Relaxed structures from a DFT study of Os on Mo's site in free-standing monolayer 2H-MoTe2

They can include metastable forms and reference structures, such as a clean host or a free molecule. Learned potentials proposed many of the starting structures, and made any amorphous part.

A slab (Mo35OsTe72, charge +1, net moment 1 μB), relaxed in rev-vdW-DF2:
108
Lattice="21.2289 0 0 -10.6145 18.3848 0 0 0 20" pbc="T T F"
Te 7.091 2.045 8.195
Te 10.619 2.046 8.187
Te 14.146 2.043 8.182
Te 17.681 2.035 8.181
Te 3.576 2.065 8.158
Te -1.76 5.087 8.178
Te 1.779 5.123 8.16
Te 5.317 5.119 8.195
Te 8.851 5.11 8.185
Te 12.385 5.108 8.19
Te 15.923 5.101 8.197
Te -3.542 8.161 8.192
Te -0.002 8.159 8.202
Te 3.542 8.173 8.187
Te 7.081 8.174 8.188
Te 10.617 8.172 8.19
Te 14.151 8.17 8.183
Te -5.318 11.237 8.192
Te -1.776 11.231 8.186
Te 1.764 11.232 8.19
Te 5.303 11.231 8.191
Te 8.842 11.229 8.182
Te 12.379 11.24 8.197
Te -7.089 14.317 8.178
Te -3.549 14.303 8.202
Te -0.006 14.296 8.19
Te 3.529 14.294 8.186
Te 7.063 14.285 8.194
Te 10.603 14.294 8.181
Te 8.794 17.334 8.155
Te -5.289 17.364 8.159
Te -1.765 17.366 8.187
Te 1.763 17.362 8.191
Te 5.289 17.359 8.194
Te 0.04 1.987 8.287
Te -8.874 17.425 8.287
Mo 10.614 0.004 10
Mo 14.145 0.009 10.001
Mo 3.642 0.062 10
Mo 15.916 3.045 10
Mo 1.875 3.122 10
Mo 5.317 3.07 10
Mo 8.858 3.071 10
Mo 12.389 3.064 10
Mo 19.43 3.058 10
Mo -3.52 6.111 10
Mo 0.009 6.092 10
Mo 3.527 6.132 10
Mo 7.088 6.136 10
Mo 10.615 6.129 10
Mo 14.153 6.132 10
Mo -1.779 9.19 10
Mo 1.776 9.189 10
Mo 5.31 9.19 10.001
Mo 8.848 9.197 10.001
Mo 12.387 9.19 10
Mo 15.912 9.187 10
Mo -3.545 12.249 10
Mo 7.081 12.245 10.001
Mo -7.082 12.281 10
Mo -0.008 12.252 10
Mo 3.534 12.257 10.001
Mo 10.594 12.262 10
Mo -5.335 15.347 10
Mo -1.768 15.328 10
Mo 1.767 15.317 10.001
Mo 5.296 15.314 10.001
Mo 8.836 15.336 10
Mo 12.363 15.297 10
Os 10.432 18.279 9.999
Mo -3.54 18.373 10
Mo 7.084 18.368 10
Te 0.04 1.987 11.712
Te -8.874 17.425 11.712
Te 7.091 2.045 11.805
Te 10.619 2.046 11.814
Te 14.146 2.044 11.819
Te 17.681 2.035 11.819
Te 3.576 2.064 11.842
Te -1.76 5.087 11.822
Te 1.778 5.122 11.84
Te 5.316 5.118 11.805
Te 8.851 5.11 11.815
Te 12.385 5.109 11.811
Te 15.924 5.101 11.803
Te -3.542 8.161 11.808
Te -0.002 8.159 11.798
Te 3.542 8.173 11.814
Te 7.081 8.174 11.814
Te 10.617 8.172 11.811
Te 14.151 8.17 11.817
Te -5.318 11.237 11.808
Te -1.776 11.231 11.814
Te 1.763 11.231 11.811
Te 5.303 11.231 11.811
Te 8.843 11.229 11.82
Te 12.379 11.24 11.803
Te -7.089 14.318 11.822
Te -3.55 14.303 11.798
Te -0.006 14.296 11.811
Te 3.529 14.294 11.816
Te 7.064 14.286 11.807
Te 10.604 14.295 11.82
Te 8.794 17.334 11.845
Te -5.289 17.364 11.84
Te -1.766 17.366 11.814
Te 1.763 17.362 11.811
Te 5.289 17.359 11.808

A slab (Mo80OsTe162, charge +1, net moment 1 μB), relaxed in r2SCAN+rVV10:
243
Lattice="31.8562 0 0 -15.9281 27.5883 0 0 0 20" pbc="T T F"
Te 10.633 2.05 8.203
Te 14.165 2.047 8.204
Te 17.698 2.046 8.205
Te 21.233 2.045 8.206
Te 24.766 2.043 8.199
Te 28.307 2.033 8.197
Te 3.582 2.068 8.176
Te 7.101 2.05 8.211
Te -1.756 5.083 8.195
Te 1.785 5.127 8.176
Te 5.326 5.125 8.211
Te 8.863 5.117 8.203
Te 12.398 5.114 8.205
Te 15.933 5.112 8.205
Te 19.468 5.111 8.204
Te 23.006 5.108 8.205
Te 26.55 5.099 8.214
Te -3.537 8.157 8.206
Te 0.004 8.159 8.218
Te 3.551 8.18 8.204
Te 7.091 8.183 8.203
Te 10.628 8.18 8.205
Te 14.165 8.178 8.204
Te 17.701 8.177 8.205
Te 21.238 8.174 8.206
Te 24.777 8.169 8.202
Te -5.31 11.23 8.208
Te -1.771 11.229 8.204
Te 1.771 11.235 8.204
Te 5.314 11.242 8.206
Te 8.855 11.243 8.204
Te 12.394 11.242 8.205
Te 15.932 11.241 8.205
Te 19.469 11.24 8.205
Te 23.007 11.237 8.206
Te -7.083 14.303 8.206
Te -3.544 14.299 8.207
Te -0.003 14.298 8.208
Te 3.538 14.302 8.206
Te 7.08 14.304 8.205
Te 10.621 14.304 8.205
Te 14.161 14.304 8.204
Te 17.698 14.306 8.206
Te 21.235 14.306 8.206
Te -8.857 17.375 8.208
Te -5.316 17.37 8.207
Te -1.776 17.367 8.206
Te 1.765 17.367 8.206
Te 5.306 17.367 8.206
Te 8.846 17.366 8.204
Te 12.387 17.366 8.206
Te 15.927 17.369 8.205
Te 19.463 17.373 8.205
Te -10.633 20.447 8.206
Te -7.087 20.441 8.206
Te -3.547 20.436 8.208
Te -0.006 20.434 8.206
Te 3.534 20.433 8.206
Te 7.073 20.431 8.206
Te 10.611 20.427 8.206
Te 14.152 20.427 8.199
Te 17.69 20.443 8.214
Te -12.404 23.526 8.195
Te -8.86 23.512 8.218
Te -5.313 23.505 8.204
Te -1.773 23.501 8.206
Te 1.765 23.5 8.206
Te 5.302 23.498 8.206
Te 8.835 23.493 8.203
Te 12.371 23.484 8.211
Te 15.914 23.498 8.197
Te 14.1 26.533 8.174
Te -10.596 26.571 8.175
Te -7.068 26.574 8.204
Te -3.535 26.569 8.206
Te 0 26.567 8.205
Te 3.534 26.566 8.204
Te 7.068 26.564 8.206
Te 10.595 26.56 8.21
Te 0.042 1.978 8.306
Te -14.194 26.635 8.307
Mo 10.625 0.008 10
Mo 14.162 0.004 10
Mo 17.697 0.002 10
Mo 21.231 0 10
Mo 24.765 0.007 10.001
Mo 3.644 0.06 9.999
Mo 26.541 3.042 10
Mo 1.874 3.125 9.999
Mo 5.325 3.075 10
Mo 8.868 3.074 10
Mo 12.398 3.07 10
Mo 15.932 3.069 10
Mo 19.467 3.069 10
Mo 23.008 3.064 10
Mo 30.06 3.053 10
Mo -3.517 6.107 10
Mo 0.014 6.091 10
Mo 3.536 6.137 10
Mo 7.097 6.143 10
Mo 10.628 6.136 10
Mo 14.166 6.136 10
Mo 17.702 6.133 10
Mo 21.239 6.13 10
Mo 24.776 6.127 10
Mo -1.775 9.184 10
Mo 1.781 9.192 10
Mo 5.319 9.197 10
Mo 8.858 9.202 10
Mo 12.397 9.2 10
Mo 15.933 9.199 10
Mo 19.47 9.198 10
Mo 23.01 9.192 10
Mo 26.546 9.179 10
Mo -3.538 12.253 10
Mo -0.001 12.25 10
Mo 3.539 12.258 10
Mo 7.084 12.262 10
Mo 10.624 12.263 10
Mo 14.163 12.264 10
Mo 17.701 12.263 10
Mo 21.237 12.261 10
Mo 24.776 12.257 10
Mo -5.314 15.324 10
Mo -1.774 15.322 10
Mo 1.768 15.322 10
Mo 5.309 15.323 10
Mo 8.85 15.325 10
Mo 12.391 15.325 10
Mo 15.927 15.328 10
Mo 19.466 15.331 10
Mo 23.003 15.328 10
Mo -7.086 18.398 10
Mo -3.546 18.391 10
Mo -0.005 18.389 10
Mo 3.536 18.389 10
Mo 7.078 18.388 10
Mo 10.616 18.387 10.001
Mo 14.157 18.393 10.001
Mo 17.694 18.393 10
Mo 21.226 18.403 10
Mo 12.388 21.443 10.001
Mo -12.397 21.489 10
Mo -8.862 21.459 10
Mo -5.319 21.463 10
Mo -1.775 21.458 10
Mo 1.766 21.456 10
Mo 5.305 21.455 10
Mo 8.845 21.456 10.001
Mo 15.904 21.464 10
Mo -7.077 24.535 10
Mo -3.543 24.524 10
Mo -0.003 24.524 10
Mo 3.536 24.524 10
Mo 7.075 24.52 10.001
Mo 10.602 24.514 10.001
Mo 14.143 24.537 10
Mo 17.674 24.506 10
Mo -10.647 24.555 10
Os 15.736 27.478 9.999
Mo -8.845 27.582 10
Mo 12.392 27.568 10
Te 0.042 1.978 11.693
Te -14.194 26.635 11.692
Te 7.101 2.05 11.789
Te 10.633 2.05 11.798
Te 14.165 2.047 11.796
Te 17.698 2.046 11.795
Te 21.233 2.045 11.795
Te 24.766 2.043 11.802
Te 28.307 2.033 11.803
Te 3.582 2.068 11.823
Te -1.756 5.083 11.804
Te 1.785 5.126 11.824
Te 5.326 5.125 11.789
Te 8.863 5.117 11.798
Te 12.398 5.114 11.795
Te 15.933 5.112 11.796
Te 19.468 5.111 11.796
Te 23.006 5.109 11.796
Te 26.55 5.099 11.786
Te -3.537 8.157 11.794
Te 0.004 8.159 11.782
Te 3.551 8.18 11.797
Te 7.091 8.183 11.798
Te 10.628 8.18 11.795
Te 14.165 8.178 11.796
Te 17.701 8.177 11.796
Te 21.238 8.174 11.795
Te 24.777 8.169 11.799
Te -5.31 11.23 11.792
Te -1.772 11.229 11.796
Te 1.771 11.235 11.796
Te 5.314 11.242 11.794
Te 8.855 11.243 11.796
Te 12.394 11.242 11.796
Te 15.932 11.241 11.796
Te 19.469 11.24 11.796
Te 23.007 11.237 11.795
Te -7.083 14.303 11.795
Te -3.544 14.299 11.794
Te -0.003 14.298 11.793
Te 3.538 14.302 11.795
Te 7.08 14.304 11.795
Te 10.621 14.304 11.795
Te 14.161 14.304 11.796
Te 17.698 14.306 11.795
Te 21.235 14.306 11.795
Te -8.857 17.375 11.792
Te -5.316 17.37 11.794
Te -1.776 17.367 11.794
Te 1.765 17.367 11.794
Te 5.306 17.367 11.795
Te 8.846 17.366 11.796
Te 12.387 17.366 11.795
Te 15.927 17.369 11.796
Te 19.463 17.373 11.796
Te -10.633 20.447 11.794
Te -7.087 20.441 11.795
Te -3.547 20.436 11.793
Te -0.006 20.434 11.794
Te 3.534 20.433 11.795
Te 7.073 20.431 11.795
Te 10.611 20.427 11.795
Te 14.152 20.427 11.802
Te 17.691 20.443 11.786
Te -12.404 23.526 11.805
Te -8.86 23.512 11.782
Te -5.313 23.505 11.796
Te -1.773 23.501 11.795
Te 1.765 23.5 11.795
Te 5.302 23.498 11.795
Te 8.835 23.493 11.799
Te 12.371 23.484 11.791
Te 15.915 23.498 11.803
Te 14.101 26.533 11.826
Te -10.596 26.571 11.824
Te -7.069 26.574 11.797
Te -3.535 26.569 11.794
Te 0 26.567 11.795
Te 3.534 26.566 11.796
Te 7.067 26.565 11.795
Te 10.595 26.56 11.791

A slab (Mo35OsTe72), relaxed in rev-vdW-DF2:
108
Lattice="21.2289 0 0 -10.6145 18.3848 0 0 0 20" pbc="T T F"
Te 3.612 2.086 8.147
Te 8.747 17.306 8.103
Te 7.105 2.04 8.206
Te 10.626 2.042 8.192
Te 14.15 2.037 8.178
Te 17.691 2.017 8.185
Te -1.749 5.066 8.176
Te 1.788 5.122 8.152
Te 5.319 5.133 8.206
Te 8.856 5.113 8.184
Te 12.391 5.108 8.193
Te 15.933 5.091 8.205
Te -0.001 8.148 8.213
Te -3.54 8.155 8.195
Te 3.54 8.181 8.18
Te 7.082 8.182 8.192
Te 10.62 8.177 8.193
Te 14.154 8.172 8.184
Te -5.322 11.242 8.195
Te -1.781 11.228 8.185
Te 1.756 11.23 8.19
Te 5.293 11.231 8.189
Te 8.839 11.235 8.178
Te 12.375 11.253 8.205
Te -7.102 14.337 8.175
Te -3.559 14.309 8.213
Te -0.012 14.291 8.19
Te 3.517 14.287 8.18
Te 7.049 14.276 8.199
Te 10.592 14.312 8.184
Te -5.284 17.372 8.152
Te -1.759 17.36 8.18
Te 1.758 17.354 8.189
Te 5.274 17.351 8.199
Te 0.078 1.947 8.338
Te -8.89 17.479 8.339
Mo 14.131 0.007 10
Mo 3.697 0.109 10.001
Mo 15.918 3.026 10
Mo 19.432 3.05 10
Mo 1.943 3.147 10.001
Mo 5.332 3.079 10.001
Mo 8.873 3.078 10
Mo 12.4 3.06 10
Mo -3.504 6.103 10
Mo 0.012 6.071 10.001
Mo 7.102 6.145 10
Mo 10.619 6.131 10
Mo 14.159 6.134 10
Mo 3.516 6.16 10
Mo -1.781 9.191 10
Mo 1.781 9.192 10
Mo 5.302 9.195 10
Mo 8.85 9.209 10
Mo 12.391 9.195 10
Mo 15.912 9.187 10.001
Mo -3.545 12.247 10
Mo -0.016 12.248 10
Mo 7.072 12.234 10
Mo -7.081 12.299 10
Mo 3.524 12.257 10
Mo 10.579 12.273 10
Mo -1.763 15.332 10
Mo 1.763 15.308 10
Mo 5.274 15.302 9.999
Mo 12.357 15.303 10
Mo -5.351 15.36 10.001
Mo 8.809 15.353 10
Os 10.299 18.203 10.001
Mo 7.086 18.337 10
Mo -3.522 18.35 10
Mo -0.001 18.379 10
Te 0.078 1.947 11.663
Te -8.89 17.479 11.662
Te 7.105 2.04 11.795
Te 10.627 2.042 11.809
Te 14.15 2.037 11.822
Te 17.69 2.017 11.816
Te -1.749 5.066 11.825
Te 1.788 5.123 11.849
Te 5.319 5.133 11.795
Te 8.856 5.113 11.816
Te 12.391 5.108 11.807
Te 15.933 5.091 11.795
Te -0.001 8.149 11.788
Te -3.54 8.155 11.806
Te 3.54 8.182 11.821
Te 7.082 8.182 11.809
Te 10.619 8.177 11.807
Te 14.154 8.172 11.817
Te -5.322 11.242 11.806
Te -1.781 11.229 11.816
Te 1.756 11.23 11.81
Te 5.294 11.231 11.81
Te 8.839 11.236 11.822
Te 12.375 11.253 11.795
Te -7.102 14.337 11.825
Te -3.558 14.309 11.788
Te -0.011 14.291 11.81
Te 3.517 14.287 11.819
Te 7.048 14.276 11.801
Te 10.592 14.312 11.816
Te -5.284 17.372 11.849
Te -1.759 17.36 11.821
Te 1.759 17.354 11.81
Te 5.273 17.351 11.801
Te 3.612 2.086 11.854
Te 8.746 17.306 11.897

A slab (Mo80OsTe162), relaxed in r2SCAN+rVV10:
243
Lattice="31.8562 0 0 -15.9281 27.5883 0 0 0 20" pbc="T T F"
Te 14.053 26.504 8.128
Te 7.115 2.045 8.219
Te 10.64 2.047 8.204
Te 14.169 2.045 8.204
Te 17.701 2.043 8.206
Te 21.235 2.04 8.208
Te 24.768 2.034 8.197
Te 28.317 2.014 8.203
Te 3.617 2.089 8.166
Te -1.743 5.062 8.191
Te 1.796 5.126 8.171
Te 5.328 5.14 8.219
Te 8.866 5.119 8.202
Te 12.401 5.114 8.207
Te 15.936 5.111 8.206
Te 19.473 5.109 8.205
Te 23.013 5.103 8.206
Te 26.562 5.086 8.22
Te -3.529 8.147 8.207
Te 0.009 8.151 8.226
Te 3.552 8.192 8.198
Te 7.092 8.19 8.204
Te 10.629 8.182 8.208
Te 14.167 8.179 8.205
Te 17.705 8.177 8.206
Te 21.244 8.172 8.208
Te 24.784 8.162 8.204
Te -5.306 11.226 8.211
Te -1.768 11.227 8.204
Te 1.77 11.239 8.204
Te 5.312 11.249 8.207
Te 8.855 11.248 8.204
Te 12.394 11.245 8.206
Te 15.934 11.244 8.206
Te 19.472 11.242 8.205
Te 23.01 11.236 8.207
Te -7.083 14.303 8.207
Te -3.544 14.298 8.207
Te -0.005 14.299 8.208
Te 3.535 14.304 8.204
Te 7.077 14.307 8.205
Te 10.619 14.307 8.206
Te 14.16 14.309 8.205
Te 17.699 14.311 8.208
Te 21.236 14.309 8.207
Te -8.86 17.381 8.211
Te -5.318 17.371 8.207
Te -1.778 17.366 8.206
Te 1.761 17.366 8.206
Te 5.3 17.366 8.206
Te 8.84 17.365 8.203
Te 12.384 17.369 8.208
Te 15.925 17.377 8.206
Te 19.461 17.382 8.204
Te -7.091 20.445 8.204
Te -3.548 20.435 8.208
Te -0.009 20.431 8.206
Te 3.528 20.429 8.204
Te 7.064 20.426 8.206
Te 10.599 20.422 8.205
Te 14.145 20.431 8.196
Te -10.638 20.459 8.207
Te 17.684 20.459 8.22
Te -12.415 23.548 8.192
Te -8.866 23.522 8.227
Te -5.311 23.502 8.204
Te -1.773 23.498 8.204
Te 1.761 23.496 8.206
Te 5.293 23.493 8.206
Te 8.82 23.485 8.199
Te 12.354 23.473 8.216
Te 15.904 23.513 8.2
Te -10.591 26.583 8.17
Te -7.058 26.569 8.198
Te -3.53 26.565 8.207
Te 0 26.564 8.205
Te 3.53 26.562 8.203
Te 7.058 26.557 8.205
Te 10.577 26.55 8.214
Te 0.082 1.937 8.352
Te -14.208 26.687 8.352
Mo 10.632 0.002 10
Mo 14.167 0.002 10
Mo 17.697 -0.003 10
Mo 24.748 0.002 10.001
Mo 3.692 0.111 10
Mo 26.542 3.024 10
Mo 30.067 3.045 10
Mo 1.942 3.143 10
Mo 5.342 3.084 10
Mo 8.884 3.079 10
Mo 12.407 3.067 10
Mo 15.935 3.066 10
Mo 19.469 3.066 10
Mo 23.012 3.058 10
Mo -3.501 6.098 10
Mo 0.016 6.075 10
Mo 10.631 6.138 10
Mo 14.17 6.137 10
Mo 17.707 6.132 10
Mo 21.244 6.126 10
Mo 24.782 6.122 10
Mo 3.527 6.166 10
Mo 7.108 6.154 10
Mo -1.774 9.185 10
Mo 1.789 9.2 10
Mo 5.317 9.207 10
Mo 8.859 9.211 10
Mo 12.4 9.203 10
Mo 15.936 9.2 10
Mo 19.474 9.198 10
Mo 23.017 9.19 10
Mo 26.554 9.173 10
Mo -7.078 12.257 10
Mo -3.535 12.252 10
Mo -0.002 12.252 10
Mo 3.536 12.265 10
Mo 7.085 12.268 10
Mo 10.623 12.267 10
Mo 14.164 12.268 10
Mo 17.703 12.265 10
Mo 21.24 12.263 10
Mo -8.853 15.33 10
Mo -5.315 15.325 10
Mo -1.776 15.323 10
Mo 1.766 15.324 10
Mo 5.304 15.325 10
Mo 8.846 15.327 10
Mo 12.39 15.327 10
Mo 15.926 15.333 10
Mo 19.467 15.338 10
Mo -7.086 18.402 10
Mo -3.546 18.39 10
Mo -0.008 18.388 10
Mo 3.531 18.389 10
Mo 7.071 18.385 10
Mo 10.606 18.385 10
Mo 14.154 18.398 10
Mo 17.692 18.399 10
Mo 21.22 18.41 10
Mo 5.295 21.45 10
Mo 12.375 21.429 10.001
Mo -12.398 21.508 10
Mo -8.862 21.46 10
Mo -5.32 21.461 10
Mo -1.775 21.457 10
Mo 1.762 21.452 10
Mo 8.832 21.451 10.001
Mo 15.887 21.473 10
Mo -7.066 24.538 10
Mo -3.538 24.519 10
Mo -0.005 24.52 10
Mo 3.529 24.52 10
Mo 7.064 24.512 10
Mo 10.578 24.501 10.001
Mo 14.117 24.547 10
Mo 17.668 24.513 10
Mo -10.66 24.568 10
Os 15.616 27.406 10
Mo 12.389 27.535 10
Mo -8.825 27.562 10
Mo 5.297 27.581 10
Te 0.082 1.937 11.648
Te -14.209 26.687 11.648
Te 7.115 2.045 11.781
Te 10.64 2.047 11.796
Te 14.169 2.045 11.797
Te 17.701 2.043 11.795
Te 21.235 2.04 11.792
Te 24.768 2.035 11.804
Te 28.318 2.014 11.797
Te 3.618 2.089 11.834
Te -1.743 5.062 11.809
Te 1.796 5.126 11.829
Te 5.328 5.139 11.78
Te 8.866 5.119 11.798
Te 12.401 5.114 11.793
Te 15.936 5.111 11.794
Te 19.473 5.109 11.796
Te 23.013 5.103 11.795
Te 26.562 5.086 11.781
Te -3.529 8.147 11.793
Te 0.009 8.151 11.774
Te 3.552 8.192 11.802
Te 7.092 8.19 11.796
Te 10.629 8.182 11.793
Te 14.167 8.179 11.795
Te 17.705 8.177 11.794
Te 21.244 8.172 11.793
Te 24.784 8.162 11.797
Te -5.306 11.226 11.789
Te -1.768 11.227 11.796
Te 1.77 11.239 11.797
Te 5.312 11.249 11.793
Te 8.855 11.248 11.797
Te 12.394 11.245 11.794
Te 15.934 11.244 11.794
Te 19.472 11.242 11.795
Te 23.01 11.236 11.793
Te -7.083 14.303 11.794
Te -3.544 14.298 11.793
Te -0.005 14.299 11.792
Te 3.535 14.304 11.796
Te 7.077 14.307 11.795
Te 10.619 14.307 11.795
Te 14.16 14.309 11.796
Te 17.699 14.311 11.793
Te 21.236 14.309 11.793
Te -8.86 17.381 11.789
Te -5.318 17.371 11.793
Te -1.778 17.366 11.795
Te 1.761 17.366 11.795
Te 5.3 17.366 11.795
Te 8.84 17.365 11.797
Te 12.384 17.369 11.792
Te 15.925 17.377 11.795
Te 19.461 17.382 11.797
Te -7.091 20.445 11.796
Te -3.548 20.435 11.792
Te -0.009 20.431 11.795
Te 3.528 20.429 11.796
Te 7.064 20.426 11.795
Te 10.599 20.422 11.796
Te 14.145 20.431 11.805
Te -10.638 20.459 11.793
Te 17.685 20.459 11.78
Te -12.415 23.548 11.808
Te -8.866 23.522 11.774
Te -5.311 23.502 11.797
Te -1.773 23.498 11.796
Te 1.761 23.496 11.795
Te 5.293 23.493 11.795
Te 8.82 23.485 11.803
Te 12.354 23.473 11.786
Te 15.904 23.513 11.8
Te -10.591 26.583 11.83
Te -7.058 26.57 11.802
Te -3.53 26.565 11.793
Te 0 26.564 11.795
Te 3.53 26.562 11.797
Te 7.058 26.557 11.796
Te 10.578 26.551 11.788
Te 14.054 26.504 11.872

A slab (Mo35OsTe72, charge -1, net moment 1 μB), relaxed in rev-vdW-DF2:
108
Lattice="21.2289 0 0 -10.6145 18.3848 0 0 0 20" pbc="T T F"
Te -1.752 5.138 8.122
Te 8.74 17.273 8.091
Te 7.092 2.036 8.212
Te 10.629 2.04 8.194
Te 14.167 2.033 8.181
Te 17.728 2.004 8.224
Te 3.583 2.073 8.151
Te 1.769 5.115 8.161
Te 5.306 5.124 8.208
Te 8.853 5.105 8.188
Te 12.401 5.101 8.201
Te 15.954 5.093 8.213
Te -3.539 8.178 8.197
Te 0.002 8.165 8.217
Te 3.535 8.176 8.181
Te 7.079 8.173 8.198
Te 10.622 8.168 8.197
Te 14.16 8.168 8.185
Te -5.312 11.243 8.191
Te -1.775 11.239 8.183
Te 1.757 11.235 8.191
Te 5.292 11.223 8.193
Te 8.842 11.227 8.181
Te 12.384 11.245 8.212
Te -7.087 14.321 8.17
Te -3.552 14.31 8.215
Te -0.009 14.293 8.19
Te 3.514 14.281 8.18
Te 7.049 14.267 8.211
Te 10.606 14.297 8.185
Te 5.271 17.336 8.19
Te -5.285 17.365 8.152
Te -1.759 17.36 8.181
Te 1.762 17.353 8.198
Te -8.881 17.451 8.333
Te 0.015 1.921 8.381
Mo 14.144 -0.001 10.002
Mo 3.697 0.094 10.001
Mo 12.406 3.049 10.002
Mo 15.923 3.028 10.001
Mo 1.914 3.135 10.001
Mo 5.312 3.072 10.001
Mo 8.87 3.071 10.002
Mo -1.806 3.216 10.001
Mo -3.479 6.133 10.001
Mo -0.009 6.088 10.001
Mo 7.095 6.133 10.002
Mo 10.619 6.122 10.002
Mo 14.171 6.135 10.002
Mo 3.506 6.157 10.001
Mo -1.779 9.212 10.002
Mo 1.786 9.202 10.002
Mo 5.295 9.187 10.002
Mo 8.852 9.2 10.002
Mo 12.396 9.184 10.002
Mo 15.911 9.199 10.002
Mo -3.538 12.247 10.002
Mo 7.07 12.217 10.002
Mo -7.062 12.291 10.001
Mo -0.014 12.253 10.002
Mo 3.523 12.255 10.002
Mo 10.584 12.261 10.001
Mo -1.758 15.333 10.002
Mo 1.762 15.302 10.002
Mo 5.258 15.299 10.002
Mo 8.828 15.323 10.001
Mo 12.385 15.276 10
Mo -5.346 15.352 10.001
Os 10.319 18.11 10
Mo -3.526 18.342 10.001
Mo 7.083 18.268 10.001
Mo -0.003 18.378 10.002
Te 0.016 1.921 11.621
Te -8.881 17.452 11.668
Te 7.092 2.036 11.791
Te 10.628 2.04 11.809
Te 14.167 2.033 11.822
Te 17.728 2.004 11.777
Te 1.769 5.115 11.841
Te 5.305 5.124 11.794
Te 8.853 5.105 11.816
Te 12.401 5.101 11.803
Te 15.954 5.093 11.79
Te -3.539 8.178 11.806
Te 0.002 8.164 11.786
Te 3.535 8.176 11.822
Te 7.079 8.172 11.806
Te 10.622 8.168 11.807
Te 14.16 8.168 11.818
Te -5.312 11.244 11.811
Te -1.775 11.239 11.821
Te 1.757 11.234 11.813
Te 5.292 11.223 11.811
Te 8.842 11.227 11.823
Te 12.384 11.246 11.791
Te -7.087 14.322 11.832
Te -3.552 14.31 11.788
Te -0.01 14.293 11.814
Te 3.515 14.281 11.824
Te 7.049 14.267 11.792
Te 10.606 14.298 11.816
Te 5.272 17.337 11.813
Te -1.759 17.36 11.822
Te 1.762 17.353 11.806
Te 3.582 2.073 11.851
Te -1.751 5.138 11.881
Te 8.741 17.274 11.909
Te -5.286 17.365 11.85
